Relaxed structures: Fm-3m ScS(100) on Pnma NiGe(011)

8 cells of ScS(100) on 3 of NiGe(011), with [001] along [100]; the film is strained by +2.1% and −3.2% in the plane and +0.4% along its normal. The learned potential PET-MAD placed the film on the substrate, for up to three pairs of terminations. DFT then relaxed up to 6 Å on each side of the interface, with the rest of the substrate held and the rest of the film rigid, and the same atoms of each slab alone.

The interface (48 Ge, 48 Ni, 40 S and 40 Sc atoms), relaxed in r2SCAN+rVV10:
176
Lattice="5.3152 0 0 0 20.149 0 0 0 38.4" pbc="T T F"
Ge 1.712 6.663 7.35
Ge 1.712 13.38 7.35
Ge 1.712 20.096 7.35
Ge 0.947 3.306 7.351
Ge 0.947 10.022 7.351
Ge 0.947 16.738 7.351
Ni 2.632 1.951 8.198
Ni 0.027 5.309 8.197
Ni 2.632 8.667 8.198
Ni 0.027 12.026 8.197
Ni 2.632 15.383 8.198
Ni 0.027 18.742 8.197
Ni 0.077 1.305 8.414
Ni 2.583 4.663 8.414
Ni 0.077 8.021 8.414
Ni 2.583 11.38 8.414
Ni 0.077 14.737 8.414
Ni 2.583 18.096 8.414
Ge 4.309 3.295 9.121
Ge 3.667 6.652 9.119
Ge 4.309 10.011 9.121
Ge 3.667 13.368 9.119
Ge 4.309 16.727 9.121
Ge 3.667 20.084 9.119
Ge 1.609 1.514 10.227
Ge 1.048 4.875 10.226
Ge 1.609 8.231 10.227
Ge 1.048 11.591 10.226
Ge 1.609 14.947 10.227
Ge 1.048 18.308 10.226
Ni 5.257 0.111 10.992
Ni 2.716 3.469 10.991
Ni 5.257 6.827 10.992
Ni 2.716 10.185 10.991
Ni 5.257 13.544 10.992
Ni 2.716 16.901 10.991
Ni 0.016 2.932 11.318
Ni 2.644 6.29 11.32
Ni 0.016 9.649 11.318
Ni 2.644 13.007 11.32
Ni 0.016 16.365 11.318
Ni 2.644 19.723 11.32
Ge 3.684 1.528 12.146
Ge 4.29 4.886 12.147
Ge 3.684 8.245 12.146
Ge 4.29 11.602 12.147
Ge 3.684 14.961 12.146
Ge 4.29 18.319 12.147
Ge 1.644 3.184 13.112
Ge 1.016 6.548 13.112
Ge 1.637 9.899 13.112
Ge 1.015 13.258 13.113
Ge 1.643 16.622 13.111
Ge 1.021 19.974 13.112
Ni 5.297 1.79 13.922
Ni 2.671 5.144 13.942
Ni 5.295 8.516 13.948
Ni 2.677 11.864 13.924
Ni 5.303 15.218 13.941
Ni 2.679 18.59 13.948
Ni 2.614 1.237 14.256
Ni 0.044 4.593 14.252
Ni 2.595 7.95 14.253
Ni 0.045 11.312 14.257
Ni 2.615 14.667 14.252
Ni 0.064 18.024 14.252
Ge 4.261 6.557 15.045
Ge 3.713 16.631 15.043
Ge 3.729 3.176 15.107
Ge 3.696 9.906 15.056
Ge 4.245 13.251 15.106
Ge 4.279 19.982 15.053
Ge 1.011 1.495 16.112
Ge 1.657 4.762 16.118
Ge 1.648 11.569 16.114
Ge 1.001 14.837 16.116
Ge 0.976 8.165 16.177
Ge 1.684 18.239 16.176
Ni 2.693 0.092 16.904
Ni 2.679 6.78 16.901
Ni 5.282 10.167 16.91
Ni 5.294 16.854 16.899
Ni 5.261 3.465 16.959
Ni 2.713 13.541 16.959
Ni 0.027 6.138 17.099
Ni 2.637 9.523 17.11
Ni 2.632 16.211 17.097
Ni 0.021 19.597 17.106
Ni 2.676 2.763 17.163
Ni 5.298 12.839 17.161
Ge 3.599 4.844 17.94
Ge 4.377 14.921 17.942
Ge 4.385 1.431 17.982
Ge 4.338 8.158 17.989
Ge 3.588 11.508 17.98
Ge 3.637 18.232 17.989
Sc 1.478 0.711 19.25
Sc 1.188 10.778 19.264
Sc 1.326 5.793 19.389
Sc 1.338 15.871 19.386
Sc 3.978 3.188 20.135
Sc 3.988 13.264 20.135
S 1.309 3.224 20.501
S 1.339 13.296 20.502
S 1.416 8.259 20.564
S 1.226 18.333 20.561
S 3.778 0.678 20.696
S 4.079 5.736 20.665
Sc 4.07 8.25 20.693
S 4.173 10.752 20.694
S 3.871 15.81 20.667
Sc 3.886 18.325 20.695
Sc 1.312 3.205 23.121
S 3.968 3.206 23.136
Sc 1.33 13.28 23.121
S 3.989 13.28 23.137
S 1.266 0.691 23.208
Sc 3.922 0.683 23.204
S 1.349 5.721 23.192
Sc 4.006 5.729 23.196
Sc 1.369 8.243 23.165
S 4.023 8.242 23.243
S 1.374 10.765 23.207
Sc 4.034 10.757 23.204
S 1.291 15.796 23.194
Sc 3.948 15.803 23.196
Sc 1.271 18.318 23.162
S 3.933 18.317 23.243
Sc 1.321 0.687 25.812
S 3.978 0.687 25.812
S 1.321 3.206 25.812
Sc 3.978 3.206 25.812
Sc 1.321 5.725 25.812
S 3.978 5.725 25.812
S 1.321 8.243 25.812
Sc 3.978 8.243 25.812
Sc 1.321 10.762 25.812
S 3.978 10.762 25.812
S 1.321 13.28 25.812
Sc 3.978 13.28 25.812
Sc 1.321 15.799 25.812
S 3.978 15.799 25.812
S 1.321 18.318 25.812
Sc 3.978 18.318 25.812
S 1.319 0.682 28.356
Sc 3.978 0.682 28.446
Sc 1.321 3.201 28.446
S 3.977 3.201 28.356
S 1.319 5.72 28.356
Sc 3.978 5.72 28.446
Sc 1.321 8.238 28.446
S 3.977 8.238 28.356
S 1.319 10.757 28.356
Sc 3.978 10.757 28.446
Sc 1.321 13.275 28.446
S 3.977 13.275 28.356
S 1.319 15.794 28.356
Sc 3.978 15.794 28.446
Sc 1.321 18.313 28.446
S 3.977 18.313 28.356
Sc 1.318 0.684 30.818
Sc 3.976 3.203 30.818
Sc 1.318 5.721 30.818
Sc 3.976 8.24 30.818
Sc 1.318 10.759 30.818
Sc 3.976 13.277 30.818
Sc 1.318 15.796 30.818
Sc 3.976 18.315 30.818
S 3.976 0.684 31.143
S 1.319 3.202 31.143
S 3.976 5.721 31.143
S 1.319 8.24 31.143
S 3.976 10.758 31.143
S 1.319 13.277 31.143
S 3.976 15.796 31.143
S 1.319 18.314 31.143

The strained slab of Fm-3m ScS(100) alone (40 S and 40 Sc atoms), relaxed in r2SCAN+rVV10:
80
Lattice="5.3152 0 0 0 20.149 0 0 0 24" pbc="T T F"
S 3.98 0.679 6.627
S 1.323 3.197 6.628
S 3.98 5.716 6.628
S 1.323 8.235 6.628
S 3.98 10.753 6.627
S 1.323 13.272 6.628
S 3.98 15.791 6.628
S 1.323 18.309 6.628
Sc 1.323 0.679 6.992
Sc 3.98 3.197 6.992
Sc 1.323 5.716 6.992
Sc 3.98 8.235 6.992
Sc 1.323 10.753 6.992
Sc 3.98 13.272 6.992
Sc 1.323 15.791 6.992
Sc 3.98 18.309 6.992
Sc 3.981 0.679 9.325
Sc 1.324 3.197 9.326
Sc 3.981 5.716 9.326
Sc 1.324 8.235 9.326
Sc 3.981 10.753 9.325
Sc 1.324 13.272 9.326
Sc 3.981 15.79 9.326
Sc 1.324 18.309 9.326
S 1.324 0.679 9.456
S 3.982 3.197 9.456
S 1.324 5.716 9.457
S 3.981 8.235 9.456
S 1.324 10.753 9.456
S 3.981 13.272 9.457
S 1.324 15.79 9.457
S 3.981 18.309 9.457
Sc 1.324 0.681 12.005
S 3.982 0.681 12.005
S 1.324 3.2 12.005
Sc 3.982 3.2 12.005
Sc 1.324 5.718 12.005
S 3.982 5.718 12.005
S 1.324 8.237 12.005
Sc 3.982 8.237 12.005
Sc 1.324 10.756 12.005
S 3.982 10.756 12.005
S 1.324 13.274 12.005
Sc 3.982 13.274 12.005
Sc 1.324 15.793 12.005
S 3.982 15.793 12.005
S 1.324 18.311 12.005
Sc 3.982 18.311 12.005
S 1.323 0.676 14.549
S 3.98 3.195 14.549
S 1.323 5.713 14.549
S 3.98 8.232 14.549
S 1.323 10.751 14.549
S 3.98 13.269 14.549
S 1.323 15.788 14.549
S 3.98 18.306 14.549
Sc 3.982 0.676 14.639
Sc 1.325 3.195 14.639
Sc 3.982 5.713 14.639
Sc 1.325 8.232 14.639
Sc 3.982 10.751 14.639
Sc 1.325 13.269 14.639
Sc 3.982 15.788 14.639
Sc 1.325 18.306 14.639
Sc 1.322 0.678 17.011
Sc 3.98 3.197 17.011
Sc 1.322 5.715 17.011
Sc 3.98 8.234 17.011
Sc 1.322 10.753 17.011
Sc 3.98 13.271 17.011
Sc 1.322 15.79 17.011
Sc 3.98 18.308 17.011
S 3.98 0.677 17.336
S 1.323 3.196 17.336
S 3.98 5.715 17.336
S 1.323 8.233 17.336
S 3.98 10.752 17.336
S 1.323 13.271 17.336
S 3.98 15.789 17.336
S 1.323 18.308 17.336
